Relaxed structures from a DFT study of Bi on P's site at the intrinsic stacking fault on (111) in AlP (F-43m)

They can include metastable forms, forms that only their symmetry keeps from distorting, and reference structures, such as a clean host or a free molecule. Many lattices were held, and may come from another functional. Learned potentials proposed many of the starting structures, and made any amorphous part.

A periodic cell with the fault and a point defect at one site (96 Al, 1 Bi and 95 P atoms), relaxed in r2SCAN:
192
Lattice="11.6084 -6.7021 0 0 13.4042 0 0 0 25.2968" pbc="T T T"
P 9.672 -3.351 2.349
P 5.796 -3.346 2.347
P 3.871 0.001 2.349
P 9.675 3.349 2.348
P 1.937 3.351 2.349
P 5.814 3.356 2.346
P 0.001 6.691 2.346
P 7.739 6.704 2.349
P 1.934 10.051 2.349
P 0.001 0 2.35
P 7.739 0 2.359
P 3.87 6.702 2.359
Al 7.73 -4.463 3.124
Al 1.937 -1.118 3.134
Al 5.802 -1.115 3.143
Al 9.674 -1.12 3.142
Al 0 2.236 3.134
Al 3.879 2.239 3.124
Al 7.742 2.235 3.143
Al 1.936 5.582 3.143
Al 5.807 5.587 3.143
Al 9.673 5.584 3.134
Al 0.001 8.925 3.123
Al 3.867 8.937 3.143
P 7.719 -4.456 5.485
P 1.936 -1.118 5.5
P 5.801 -1.114 5.513
P 9.673 -1.122 5.513
P 0.001 2.235 5.5
P 3.89 2.245 5.485
P 7.744 2.236 5.513
P 1.936 5.58 5.513
P 5.809 5.588 5.513
P 9.674 5.585 5.5
P 0.001 8.912 5.484
P 3.866 8.937 5.513
Al 9.65 -5.571 6.254
Al 3.866 -2.232 6.303
Al 7.734 -2.233 6.298
Al 1.959 1.131 6.254
Al 5.808 1.121 6.298
Al 9.676 1.112 6.298
Al 0.001 4.464 6.303
Al 3.876 4.469 6.298
Al 7.744 4.47 6.303
Al 1.934 7.814 6.298
Al 5.802 7.823 6.298
Al 0.001 11.142 6.253
P 9.638 -5.564 8.607
P 1.971 1.138 8.607
P 0.001 11.129 8.607
P 3.865 -2.232 8.677
P 7.733 -2.235 8.668
P 5.807 1.121 8.668
P 9.677 1.111 8.668
P 0.001 4.463 8.677
P 3.877 4.467 8.668
P 7.745 4.47 8.677
P 1.933 7.813 8.668
P 5.802 7.823 8.668
Al 0.001 0 9.208
Al 9.668 -3.351 9.464
Al 5.8 -3.349 9.473
Al 3.873 0.005 9.465
Al 7.739 0 9.461
Al 9.678 3.345 9.464
Al 1.942 3.351 9.464
Al 5.81 3.353 9.473
Al 0.001 6.697 9.473
Al 3.87 6.701 9.461
Al 7.737 6.708 9.464
Al 1.932 10.047 9.464
P 9.638 -3.296 11.846
Bi 0 0 11.832
P 3.936 0.003 11.847
P 7.74 0 11.836
P 9.645 3.292 11.847
P 1.972 3.406 11.847
P 3.871 6.701 11.836
P 7.674 6.705 11.847
P 1.965 9.993 11.846
P 5.793 -3.345 11.852
P 5.816 3.357 11.852
P 0.001 6.689 11.852
Al 7.711 -2.206 12.646
Al 5.843 1.127 12.646
Al 9.664 1.078 12.646
Al 3.899 4.496 12.646
Al 1.946 7.78 12.646
Al 5.767 7.829 12.646
Al 9.476 -5.471 12.727
Al 3.862 -2.23 12.655
Al 2.133 1.231 12.726
Al 0.001 4.459 12.655
Al 7.748 4.472 12.655
Al 0.001 10.941 12.727
P 3.862 -2.23 15.032
P 7.731 -2.229 15.025
P 5.813 1.121 15.025
P 9.674 1.107 15.025
P 0.001 4.459 15.032
P 3.878 4.473 15.025
P 7.747 4.472 15.032
P 1.936 7.809 15.025
P 5.796 7.823 15.025
P 9.64 -5.566 15.079
P 1.969 1.136 15.078
P 0 11.13 15.079
Al 5.799 -3.348 15.815
Al 9.663 -3.333 15.838
Al 0.001 0 15.78
Al 3.891 0 15.839
Al 7.74 -0.001 15.819
Al 9.664 3.332 15.839
Al 1.947 3.369 15.839
Al 5.81 3.354 15.815
Al 0.001 6.695 15.815
Al 3.87 6.702 15.819
Al 7.718 6.702 15.838
Al 1.945 10.034 15.839
P 5.804 -3.352 18.184
P 9.671 -3.342 18.2
P 0 0 18.159
P 3.879 -0.003 18.201
P 7.739 0 18.188
P 9.667 3.344 18.201
P 1.937 3.36 18.201
P 5.804 3.351 18.184
P 0 6.702 18.184
P 3.869 6.702 18.188
P 7.73 6.699 18.2
P 1.942 10.046 18.201
Al 7.737 -4.467 18.976
Al 1.932 -1.116 18.965
Al 5.81 -1.122 18.982
Al 9.674 -1.11 18.982
Al 0 2.231 18.964
Al 3.872 2.235 18.976
Al 7.733 2.231 18.982
Al 1.934 5.592 18.982
Al 5.799 5.581 18.982
Al 9.676 5.586 18.964
Al 0 8.933 18.976
Al 3.876 8.932 18.982
P 7.738 -4.468 21.344
P 1.933 -1.116 21.333
P 5.806 -1.118 21.347
P 9.673 -1.115 21.347
P 0 2.231 21.333
P 3.871 2.234 21.344
P 7.737 2.232 21.347
P 1.935 5.587 21.347
P 5.802 5.584 21.347
P 9.677 5.586 21.333
P 0 8.935 21.344
P 3.871 8.934 21.347
Al 9.675 -5.586 22.124
Al 3.867 -2.233 22.122
Al 7.74 -2.235 22.132
Al 1.934 1.116 22.124
Al 5.804 1.116 22.132
Al 9.674 1.118 22.132
Al 0 4.465 22.122
Al 3.869 4.467 22.132
Al 7.742 4.469 22.122
Al 1.935 7.819 22.132
Al 5.805 7.818 22.132
Al 0 11.171 22.124
P 9.674 -5.585 24.492
P 3.866 -2.232 24.489
P 7.738 -2.234 24.498
P 1.935 1.117 24.492
P 5.805 1.117 24.498
P 9.674 1.116 24.498
P 0 4.463 24.488
P 3.87 4.468 24.498
P 7.743 4.47 24.488
P 1.935 7.818 24.498
P 5.804 7.819 24.498
P 0.001 11.17 24.491
Al 9.674 -3.352 25.279
Al 5.799 -3.348 25.277
Al 0 0 25.279
Al 3.869 0 25.279
Al 7.739 0 25.286
Al 1.935 3.35 25.279
Al 5.81 3.354 25.277
Al 9.674 3.351 25.278
Al 0 6.696 25.277
Al 3.87 6.702 25.286
Al 7.74 6.702 25.279
Al 1.935 10.053 25.279

A periodic cell with the fault and a point defect at one site (96 Al, 1 Bi and 95 P atoms), relaxed in r2SCAN:
192
Lattice="11.6084 -6.7021 0 0 13.4042 0 0 0 25.2968" pbc="T T T"
P 5.803 -3.351 2.354
P 9.675 -3.351 2.362
P 0 0 2.357
P 3.869 0 2.357
P 7.738 0.001 2.355
P 5.802 3.35 2.362
P 1.934 3.351 2.357
P 9.675 3.351 2.354
P -0.001 6.701 2.355
P 3.87 6.7 2.355
P 7.739 6.703 2.354
P 1.935 10.054 2.362
Al 7.737 -4.467 3.141
Al 1.935 -1.116 3.146
Al 5.804 -1.117 3.143
Al 9.671 -1.115 3.142
Al 0.001 2.233 3.146
Al 3.868 2.233 3.146
Al 7.741 2.235 3.141
Al 1.934 5.585 3.143
Al 5.806 5.586 3.141
Al 9.673 5.585 3.142
Al 0 8.934 3.141
Al 3.87 8.933 3.141
P 7.735 -4.466 5.508
P 1.935 -1.117 5.513
P 5.805 -1.117 5.511
P 9.669 -1.114 5.508
P 0 2.234 5.513
P 3.869 2.234 5.513
P 7.743 2.236 5.508
P 1.935 5.585 5.511
P 5.808 5.588 5.508
P 9.673 5.585 5.511
P 0 8.931 5.508
P 3.87 8.931 5.508
Al 9.669 -5.582 6.29
Al 7.739 -2.234 6.3
Al 11.603 -2.231 6.291
Al 1.935 1.117 6.301
Al 5.809 1.12 6.291
Al 9.674 1.117 6.3
Al 3.875 4.471 6.291
Al 7.739 4.468 6.3
Al 1.935 7.819 6.3
Al 5.805 7.819 6.3
Al 0 11.164 6.291
Al 3.87 11.164 6.291
P 7.742 -2.236 8.67
P 11.598 -2.226 8.655
P 1.935 1.117 8.67
P 5.818 1.122 8.654
P 9.674 1.117 8.669
P 3.881 4.477 8.655
P 7.737 4.467 8.67
P 11.607 4.454 8.654
P 1.935 7.822 8.67
P 5.805 7.819 8.669
P 9.661 7.824 8.654
P 3.872 11.156 8.654
Al 3.891 -0.012 9.422
Al 1.935 3.375 9.422
Al 11.587 6.69 9.423
Al 5.808 -3.353 9.463
Al 9.676 -3.353 9.465
Al 7.742 -0.003 9.463
Al 5.802 3.35 9.465
Al 9.671 3.35 9.463
Al 0.001 6.706 9.463
Al 3.869 6.706 9.463
Al 7.737 6.7 9.463
Al 1.935 10.056 9.466
P 5.81 -3.353 11.84
P 9.679 -3.354 11.846
P 3.906 -0.021 11.783
P 7.743 -0.004 11.839
P 5.8 3.348 11.847
P 9.669 3.349 11.84
P 1.935 3.392 11.783
P 0.001 6.708 11.839
P 3.868 6.708 11.839
P 7.735 6.698 11.84
P 11.573 6.681 11.784
P 1.935 10.059 11.847
Al 1.936 1.117 12.387
Al 3.878 -2.235 12.635
Al 7.744 -2.237 12.639
Al 5.809 1.11 12.634
Al 9.674 1.117 12.635
Al 0.004 4.475 12.634
Al 3.866 4.475 12.634
Al 7.735 4.465 12.639
Al 11.601 4.468 12.634
Al 1.935 7.824 12.639
Al 5.804 7.819 12.634
Al 9.67 7.812 12.634
P 7.751 -2.24 15.017
P 11.581 -2.174 15.016
Bi 1.936 1.118 15.015
P 5.871 1.113 15.016
P 9.674 1.117 15.01
P 11.572 4.414 15.016
P 3.899 4.527 15.015
P 7.73 4.463 15.017
P 1.936 7.831 15.017
P 5.805 7.819 15.01
P 9.61 7.814 15.016
P 3.908 11.116 15.016
Al 9.682 -3.355 15.81
Al 7.777 -0.013 15.811
Al 11.602 0.039 15.811
Al 5.799 3.348 15.81
Al 9.645 3.325 15.811
Al 3.878 6.741 15.811
Al 7.702 6.69 15.811
Al 5.835 10.027 15.811
Al 1.936 10.062 15.81
Al 4.069 -0.114 15.896
Al 1.936 3.581 15.896
Al 11.411 6.587 15.897
P 5.812 -3.353 18.184
P 9.673 -3.35 18.178
P 3.905 -0.02 18.242
P 7.745 -0.006 18.184
P 9.666 3.35 18.184
P 1.935 3.392 18.242
P 5.806 3.352 18.179
P 0.003 6.71 18.184
P 3.867 6.71 18.184
P 7.734 6.696 18.184
P 11.574 6.682 18.243
P 1.935 10.052 18.178
Al 11.602 -4.463 18.973
Al 5.832 -1.133 19.013
Al 9.681 -1.115 18.972
Al 3.877 2.238 18.973
Al 7.737 2.228 18.972
Al 11.605 2.239 18.972
Al 1.935 5.617 19.013
Al 5.798 5.586 18.972
Al 9.647 5.57 19.013
Al 3.874 8.941 18.972
Al 7.742 8.93 18.972
Al 1.935 12.279 18.973
P 7.742 -4.47 21.341
P 1.935 -1.118 21.343
P 9.677 -1.118 21.341
P -0.001 2.235 21.343
P 3.87 2.235 21.343
P 7.736 2.232 21.341
P 5.801 5.584 21.341
P 0 8.94 21.341
P 3.87 8.94 21.342
P 5.818 -1.125 21.372
P 1.934 5.601 21.372
P 9.66 5.577 21.372
Al 9.674 -5.586 22.134
Al 3.87 -2.234 22.135
Al 7.751 -2.241 22.143
Al 1.935 1.117 22.128
Al 5.804 1.116 22.134
Al 9.674 1.118 22.127
Al 0 4.469 22.134
Al 3.869 4.469 22.134
Al 7.727 4.461 22.143
Al 1.935 7.833 22.143
Al 5.805 7.819 22.127
Al -0.001 11.171 22.134
P 9.674 -5.584 24.501
P 3.868 -2.234 24.501
P 7.744 -2.237 24.508
P 1.935 1.117 24.496
P 5.803 1.117 24.501
P 9.673 1.117 24.495
P -0.001 4.467 24.501
P 3.869 4.467 24.501
P 7.733 4.465 24.508
P 1.935 7.825 24.508
P 5.804 7.819 24.495
P 0.001 11.17 24.501
Al 5.804 -3.352 25.284
Al 9.677 -3.353 25.293
Al 0.001 0 25.286
Al 3.868 0 25.286
Al 7.739 0.001 25.284
Al 5.8 3.349 25.293
Al 1.934 3.35 25.286
Al 9.674 3.351 25.284
Al -0.001 6.703 25.284
Al 3.87 6.702 25.284
Al 7.739 6.702 25.284
Al 1.935 10.057 25.293

A periodic cell with the fault and a point defect at one site (96 Al, 1 Bi and 95 P atoms), relaxed in r2SCAN:
192
Lattice="11.6084 -6.7021 0 0 13.4042 0 0 0 25.2968" pbc="T T T"
P 9.654 -3.339 2.325
P 0.001 0 2.344
P 3.871 0 2.345
P 1.935 3.352 2.344
P 5.825 3.363 2.325
P 1.936 10.03 2.325
P 5.801 -3.35 2.352
P 7.737 0.003 2.352
P 9.679 3.352 2.352
P 0 6.699 2.352
P 3.872 6.698 2.352
P 7.743 6.705 2.352
Al 7.737 -4.465 3.138
Al 11.584 -4.453 3.099
Al 5.804 -1.116 3.141
Al 9.671 -1.116 3.138
Al 3.895 2.249 3.098
Al 7.743 2.237 3.138
Al 1.936 5.584 3.141
Al 5.809 5.586 3.138
Al 9.676 5.586 3.14
Al 0.002 8.933 3.138
Al 3.869 8.932 3.139
Al 1.936 12.258 3.098
P 7.74 -4.467 5.509
P 11.572 -4.446 5.454
P 5.809 -1.119 5.513
P 9.673 -1.117 5.509
P 7.74 2.236 5.509
P 3.908 2.256 5.453
P 1.936 5.589 5.513
P 5.807 5.585 5.509
P 9.672 5.584 5.513
P 0.002 8.936 5.509
P 3.869 8.935 5.509
P 1.936 12.244 5.454
Al 1.936 1.117 6.044
Al 3.877 -2.235 6.301
Al 7.743 -2.236 6.308
Al 5.809 1.112 6.301
Al 9.675 1.117 6.296
Al 0.003 4.475 6.301
Al 3.868 4.474 6.301
Al 7.737 4.467 6.308
Al 11.603 4.468 6.3
Al 1.935 7.823 6.308
Al 5.805 7.819 6.296
Al 9.671 7.814 6.301
P 7.748 -2.238 8.68
P 11.575 -2.178 8.676
Bi 1.935 1.117 8.662
P 5.871 1.118 8.676
P 9.674 1.118 8.664
P 11.578 4.411 8.676
P 3.904 4.524 8.676
P 7.731 4.463 8.68
P 1.936 7.829 8.68
P 5.805 7.819 8.664
P 9.609 7.821 8.676
P 3.902 11.113 8.677
Al 9.677 -3.352 9.489
Al 7.777 -0.008 9.474
Al 11.598 0.037 9.474
Al 5.802 3.349 9.488
Al 9.649 3.323 9.474
Al 3.882 6.739 9.474
Al 7.703 6.694 9.474
Al 5.831 10.025 9.474
Al 1.936 10.057 9.489
Al 4.068 -0.114 9.552
Al 1.936 3.58 9.552
Al 11.411 6.588 9.553
P 5.811 -3.356 11.854
P 9.68 -3.354 11.865
P 3.904 -0.02 11.905
P 7.746 -0.004 11.854
P 5.798 3.348 11.864
P 9.667 3.347 11.854
P 1.934 3.391 11.905
P -0.001 6.711 11.854
P 3.87 6.71 11.854
P 7.732 6.698 11.854
P 11.574 6.683 11.906
P 1.935 10.06 11.865
Al 1.935 1.117 12.613
Al 7.742 -2.236 12.651
Al 11.598 -2.216 12.675
Al 5.824 1.117 12.675
Al 9.673 1.117 12.652
Al 3.879 4.485 12.675
Al 7.735 4.466 12.651
Al 11.598 4.451 12.675
Al 1.935 7.824 12.651
Al 5.804 7.819 12.652
Al 9.654 7.819 12.675
Al 3.879 11.153 12.675
P 9.666 -5.58 15.044
P 7.736 -2.232 15.028
P 11.599 -2.229 15.044
P 1.934 1.117 15
P 5.812 1.122 15.044
P 9.673 1.117 15.028
P 3.877 4.472 15.044
P 7.741 4.47 15.028
P 1.934 7.816 15.028
P 5.804 7.819 15.028
P 0 11.161 15.044
P 3.869 11.161 15.044
Al 9.666 -3.347 15.826
Al 0.002 0.002 15.803
Al 3.866 0.002 15.803
Al 7.743 -0.001 15.82
Al 11.607 0.004 15.82
Al 1.934 3.348 15.803
Al 9.67 3.348 15.82
Al 5.811 3.355 15.826
Al 3.87 6.706 15.82
Al 7.735 6.701 15.82
Al 1.934 10.045 15.826
Al 5.807 10.05 15.82
P 5.805 -3.352 18.186
P 9.671 -3.35 18.191
P 0.002 0.002 18.173
P 3.867 0.002 18.172
P 7.74 0 18.185
P 1.934 3.348 18.172
P 9.672 3.35 18.185
P 5.805 3.352 18.19
P -0.001 6.704 18.186
P 3.869 6.704 18.185
P 7.736 6.702 18.185
P 1.934 10.051 18.191
Al 1.934 -1.115 18.965
Al 5.801 -1.115 18.962
Al 9.674 -1.116 18.973
Al 0.001 2.233 18.965
Al 3.867 2.233 18.965
Al 7.739 2.233 18.973
Al 11.607 2.234 18.973
Al 1.934 5.582 18.962
Al 5.803 5.586 18.973
Al 9.676 5.587 18.962
Al 3.87 8.936 18.973
Al 7.738 8.935 18.973
P 7.738 -4.468 21.339
P 1.935 -1.116 21.333
P 5.801 -1.115 21.329
P 9.673 -1.116 21.339
P 0.001 2.234 21.333
P 3.868 2.233 21.333
P 7.74 2.234 21.339
P 1.935 5.581 21.329
P 5.804 5.586 21.339
P 9.677 5.587 21.328
P -0.001 8.936 21.339
P 3.87 8.935 21.339
Al 9.674 -5.585 22.119
Al 3.869 -2.233 22.119
Al 7.734 -2.231 22.117
Al 1.934 1.117 22.122
Al 5.803 1.117 22.12
Al 9.674 1.117 22.127
Al 0 4.468 22.119
Al 3.869 4.467 22.119
Al 7.744 4.471 22.117
Al 1.934 7.814 22.117
Al 5.804 7.819 22.127
Al 0 11.171 22.119
P 9.674 -5.584 24.486
P 3.869 -2.235 24.487
P 7.731 -2.229 24.483
P 1.935 1.117 24.491
P 5.805 1.118 24.487
P 9.674 1.117 24.495
P -0.001 4.468 24.486
P 3.871 4.468 24.487
P 7.748 4.473 24.482
P 1.935 7.809 24.483
P 5.805 7.819 24.495
P 0.001 11.17 24.486
Al 5.802 -3.35 25.279
Al 9.665 -3.345 25.261
Al 3.871 -0.001 25.274
Al 7.737 0.002 25.279
Al 1.935 3.353 25.274
Al 5.814 3.357 25.26
Al 9.677 3.352 25.279
Al 0 6.7 25.279
Al 3.87 6.7 25.279
Al 7.741 6.704 25.279
Al 11.607 6.701 25.274
Al 1.935 10.043 25.26

A periodic cell with the fault and a point defect at one site (96 Al, 1 Bi and 95 P atoms), relaxed in r2SCAN:
192
Lattice="11.6084 -6.7021 0 0 13.4042 0 0 0 25.2968" pbc="T T T"
Al 5.818 -3.359 0.006
Al 5.792 3.343 0.006
Al 0.001 6.717 0.006
Al 7.739 6.701 -0.002
Al 1.936 10.053 -0.002
P 5.81 -3.355 2.371
P 9.674 -3.352 2.365
P 0 0 2.359
P 3.869 0 2.365
P 7.739 0 2.357
P 1.935 3.35 2.364
P 5.799 3.348 2.371
P 9.675 3.351 2.365
P 0 6.708 2.37
P 3.87 6.702 2.357
P 7.74 6.702 2.365
P 1.934 10.053 2.365
Al 1.934 -1.117 3.149
Al 5.806 -1.117 3.147
Al 9.673 -1.117 3.147
Al 0.001 2.233 3.149
Al 7.739 2.232 3.147
Al 1.936 5.586 3.146
Al 5.803 5.585 3.147
Al 9.675 5.585 3.149
Al 3.87 8.935 3.147
Al 7.743 -4.47 3.157
Al 3.867 2.232 3.156
Al 0 8.94 3.157
P 7.741 -4.469 5.523
P 1.935 -1.117 5.517
P 5.805 -1.116 5.514
P 9.673 -1.118 5.514
P 0 2.233 5.517
P 3.869 2.233 5.523
P 7.741 2.233 5.514
P 1.937 5.585 5.513
P 5.805 5.587 5.514
P 9.675 5.585 5.517
P 0 8.938 5.523
P 3.869 8.935 5.514
Al 9.676 -5.586 6.307
Al 3.871 -2.235 6.298
Al 7.738 -2.233 6.302
Al 1.934 1.116 6.307
Al 5.807 1.118 6.302
Al 9.674 1.115 6.302
Al 0.001 4.469 6.298
Al 3.871 4.469 6.302
Al 7.738 4.467 6.298
Al 1.936 7.817 6.302
Al 5.803 7.82 6.302
Al 0.001 11.172 6.307
P 9.674 -5.585 8.675
P 3.872 -2.235 8.664
P 7.737 -2.232 8.669
P 1.936 1.117 8.674
P 5.808 1.118 8.669
P 9.674 1.113 8.669
P 0.001 4.47 8.664
P 3.873 4.47 8.669
P 7.738 4.467 8.664
P 1.936 7.816 8.669
P 5.802 7.821 8.669
P 0.001 11.17 8.674
Al 5.805 -3.351 9.464
Al 9.674 -3.345 9.456
Al 0.001 0 9.47
Al 3.875 -0.002 9.456
Al 7.74 0 9.466
Al 9.67 3.348 9.456
Al 1.936 3.357 9.455
Al 5.805 3.351 9.464
Al 0.001 6.702 9.464
Al 3.87 6.702 9.466
Al 7.735 6.7 9.456
Al 1.94 10.05 9.456
P 5.806 -3.351 11.84
P 9.674 -3.338 11.826
P 0.001 0 11.847
P 3.882 -0.006 11.827
P 7.74 0 11.842
P 9.663 3.344 11.827
P 1.936 3.364 11.826
P 5.804 3.351 11.84
P 0.001 6.703 11.84
P 3.87 6.702 11.842
P 7.728 6.696 11.827
P 1.946 10.046 11.827
Al 9.653 -5.573 12.598
Al 3.871 -2.235 12.631
Al 7.738 -2.233 12.634
Al 1.957 1.129 12.598
Al 5.807 1.118 12.634
Al 9.674 1.115 12.634
Al 0.001 4.469 12.631
Al 3.871 4.469 12.634
Al 7.739 4.467 12.631
Al 1.936 7.818 12.634
Al 5.803 7.82 12.634
Al 0.001 11.146 12.598
P 9.637 -5.564 14.961
P 3.874 -2.237 15.01
P 7.74 -2.234 15.011
P 1.973 1.138 14.961
P 5.806 1.116 15.012
P 9.674 1.117 15.011
P 0 4.473 15.01
P 3.87 4.468 15.011
P 7.735 4.466 15.01
P 1.936 7.819 15.011
P 5.804 7.818 15.011
P 0.001 11.127 14.961
Al 0.001 0 15.554
Al 5.809 -3.354 15.803
Al 9.678 -3.344 15.8
Al 3.875 -0.007 15.8
Al 7.74 0 15.799
Al 5.801 3.348 15.804
Al 1.931 3.358 15.8
Al 9.666 3.351 15.8
Al 0.001 6.707 15.803
Al 3.87 6.702 15.799
Al 7.735 6.695 15.8
Al 1.944 10.053 15.8
P 5.812 -3.356 18.175
P 9.643 -3.295 18.175
Bi 0.001 0 18.176
P 3.935 -0.002 18.175
P 7.74 -0.001 18.168
P 5.797 3.346 18.175
P 9.64 3.295 18.176
P 1.967 3.408 18.175
P 0.001 6.711 18.175
P 3.87 6.702 18.168
P 7.674 6.701 18.175
P 1.969 9.998 18.176
Al 7.742 -4.47 18.973
Al 5.842 -1.128 18.97
Al 9.666 -1.08 18.969
Al 3.867 2.232 18.973
Al 7.712 2.207 18.97
Al 1.944 5.622 18.97
Al 5.768 5.574 18.97
Al 0 8.939 18.973
Al 3.897 8.91 18.97
Al 2.134 -1.231 19.053
Al 0.001 2.463 19.053
Al 9.476 5.47 19.053
P 7.738 -4.468 21.34
P 5.81 -1.124 21.343
P 9.677 -1.11 21.343
P 3.871 2.234 21.34
P 7.732 2.232 21.343
P 1.933 5.592 21.343
P 5.799 5.578 21.343
P 0.001 8.935 21.34
P 3.877 8.934 21.343
P 1.971 -1.138 21.401
P 0 2.274 21.401
P 9.639 5.565 21.401
Al 9.668 -5.581 22.133
Al 7.746 -2.233 22.132
Al 1.942 1.121 22.132
Al 5.803 1.11 22.132
Al 9.67 1.121 22.131
Al 3.864 4.469 22.131
Al 1.939 7.823 22.132
Al 5.806 7.812 22.131
Al 0.001 11.163 22.132
Al 3.897 -2.25 22.173
Al 0 4.498 22.173
Al 7.713 4.452 22.173
P 9.673 -5.585 24.503
P 3.885 -2.243 24.532
P 7.743 -2.236 24.501
P 1.936 1.117 24.502
P 5.802 1.114 24.501
P 9.674 1.121 24.501
P 0.001 4.485 24.532
P 3.866 4.466 24.501
P 7.725 4.459 24.532
P 1.936 7.823 24.501
P 5.808 7.816 24.501
P 0 11.169 24.503
Al 9.675 -3.351 25.294
Al 0.001 0 25.287
Al 3.87 -0.001 25.294
Al 7.74 -0.001 25.286
Al 1.935 3.351 25.294
Al 9.674 3.351 25.294
Al 3.87 6.702 25.286

A periodic cell with the fault and a point defect at one site (96 Al, 1 Bi and 95 P atoms), relaxed in r2SCAN:
192
Lattice="11.6084 -6.7021 0 0 13.4042 0 0 0 25.2968" pbc="T T T"
P 7.739 0.001 2.348
P 3.87 6.704 2.348
P 5.812 -3.354 2.357
P 9.642 -3.293 2.357
Bi -0.001 0.002 2.36
P 3.935 0.001 2.357
P 5.796 3.348 2.357
P 9.64 3.296 2.356
P 1.967 3.409 2.357
P 0 6.712 2.357
P 7.673 6.703 2.357
P 1.968 9.998 2.357
Al 7.742 -4.468 3.155
Al 2.134 -1.231 3.233
Al 5.841 -1.126 3.15
Al 9.664 -1.078 3.151
Al 3.867 2.234 3.155
Al 7.711 2.209 3.151
Al 0 2.466 3.234
Al 9.474 5.471 3.234
Al 1.944 5.624 3.151
Al 5.767 5.576 3.15
Al 0 8.94 3.155
Al 3.897 8.911 3.15
P 7.737 -4.466 5.523
P 5.809 -1.121 5.524
P 9.675 -1.109 5.524
P 3.871 2.237 5.523
P 7.731 2.234 5.524
P 1.932 5.594 5.525
P 5.799 5.581 5.524
P -0.001 8.936 5.523
P 3.876 8.936 5.524
P 1.969 -1.136 5.581
P -0.001 2.276 5.583
P 9.638 5.566 5.582
Al 9.667 -5.58 6.314
Al 7.744 -2.231 6.313
Al 1.941 1.122 6.314
Al 5.803 1.112 6.313
Al 9.668 1.122 6.313
Al 3.863 4.472 6.313
Al 1.939 7.825 6.313
Al 5.805 7.815 6.313
Al 0 11.164 6.313
Al 3.896 -2.248 6.353
Al 0 4.5 6.354
Al 7.712 4.454 6.354
P 9.672 -5.583 8.684
P 3.883 -2.241 8.711
P 7.742 -2.234 8.682
P 1.935 1.119 8.683
P 5.801 1.116 8.682
P 9.672 1.121 8.682
P 0 4.485 8.712
P 3.866 4.469 8.683
P 7.725 4.461 8.712
P 1.935 7.823 8.682
P 5.806 7.818 8.682
P -0.001 11.17 8.683
Al 5.816 -3.357 9.49
Al 9.673 -3.349 9.481
Al 0 0.001 9.475
Al 3.87 0.001 9.48
Al 7.738 0.001 9.476
Al 5.791 3.345 9.49
Al 1.934 3.353 9.481
Al 9.672 3.352 9.481
Al -0.001 6.717 9.49
Al 3.869 6.704 9.476
Al 7.738 6.703 9.48
Al 1.935 10.054 9.48
P 5.808 -3.353 11.861
P 9.673 -3.351 11.854
P 0 0.001 11.85
P 3.869 0.002 11.854
P 7.738 0.001 11.851
P 5.799 3.35 11.861
P 1.935 3.351 11.854
P 9.674 3.352 11.854
P -0.001 6.708 11.861
P 3.869 6.703 11.851
P 7.739 6.704 11.854
P 1.933 10.054 11.854
Al 9.674 -5.585 12.645
Al 3.869 -2.233 12.64
Al 7.741 -2.232 12.647
Al 1.933 1.118 12.645
Al 5.804 1.116 12.647
Al 9.671 1.119 12.647
Al 0 4.469 12.64
Al 3.867 4.471 12.647
Al 7.738 4.469 12.64
Al 1.936 7.822 12.647
Al 5.804 7.818 12.647
Al 0 11.172 12.645
P 9.674 -5.584 15.019
P 3.867 -2.232 15.013
P 7.739 -2.232 15.021
P 1.934 1.118 15.019
P 5.805 1.117 15.02
P 9.672 1.117 15.021
P 0 4.467 15.013
P 3.869 4.47 15.021
P 7.741 4.47 15.013
P 1.936 7.819 15.02
P 5.803 7.819 15.021
P 0 11.172 15.019
Al 5.801 -3.348 15.798
Al 9.674 -3.35 15.802
Al 0 0.001 15.805
Al 3.87 0 15.801
Al 7.739 0.001 15.808
Al 1.934 3.353 15.802
Al 5.808 3.354 15.798
Al 9.673 3.352 15.802
Al 0 6.699 15.798
Al 3.869 6.703 15.808
Al 7.739 6.702 15.802
Al 1.935 10.054 15.801
P 9.673 -3.35 18.168
P 5.797 -3.346 18.164
P 0 0.001 18.172
P 3.87 0.002 18.168
P 7.739 0.001 18.176
P 1.936 3.352 18.168
P 5.812 3.356 18.164
P 9.674 3.351 18.168
P 0 6.694 18.164
P 3.87 6.703 18.176
P 7.739 6.704 18.168
P 1.935 10.053 18.168
Al 7.731 -4.462 18.943
Al 3.878 2.24 18.943
Al 0 8.927 18.943
Al 1.937 -1.117 18.955
Al 5.803 -1.115 18.959
Al 9.674 -1.118 18.96
Al 0 2.237 18.955
Al 7.741 2.235 18.96
Al 1.935 5.584 18.96
Al 5.806 5.587 18.959
Al 9.672 5.585 18.955
Al 3.868 8.938 18.959
P 7.72 -4.456 21.304
P 1.936 -1.116 21.322
P 5.803 -1.113 21.329
P 9.673 -1.12 21.329
P 0.001 2.235 21.323
P 3.889 2.246 21.304
P 7.743 2.235 21.329
P 1.937 5.582 21.329
P 5.807 5.589 21.329
P 9.674 5.586 21.323
P 0.001 8.915 21.304
P 3.866 8.937 21.329
Al 9.65 -5.571 22.079
Al 3.869 -2.232 22.116
Al 7.736 -2.232 22.116
Al 1.959 1.131 22.079
Al 5.808 1.12 22.116
Al 9.675 1.114 22.116
Al 0.001 4.467 22.117
Al 3.874 4.47 22.116
Al 7.741 4.47 22.116
Al 1.935 7.816 22.116
Al 5.802 7.822 22.116
Al 0.001 11.143 22.079
P 9.639 -5.564 24.434
P 1.971 1.139 24.435
P 0 11.129 24.435
P 3.873 -2.235 24.488
P 7.739 -2.233 24.487
P 5.804 1.119 24.487
P 9.674 1.117 24.487
P 0 4.472 24.489
P 3.87 4.469 24.487
P 7.736 4.467 24.488
P 1.934 7.82 24.487
P 5.804 7.821 24.487
Al 0.001 0.001 25.037
Al 5.808 -3.352 25.282
Al 9.677 -3.344 25.278
Al 3.874 -0.006 25.278
Al 7.739 0.001 25.275
Al 1.932 3.359 25.278
Al 5.801 3.35 25.282
Al 9.667 3.352 25.277
Al 0 6.706 25.282
Al 3.87 6.703 25.275
Al 7.736 6.697 25.277
Al 1.943 10.054 25.278
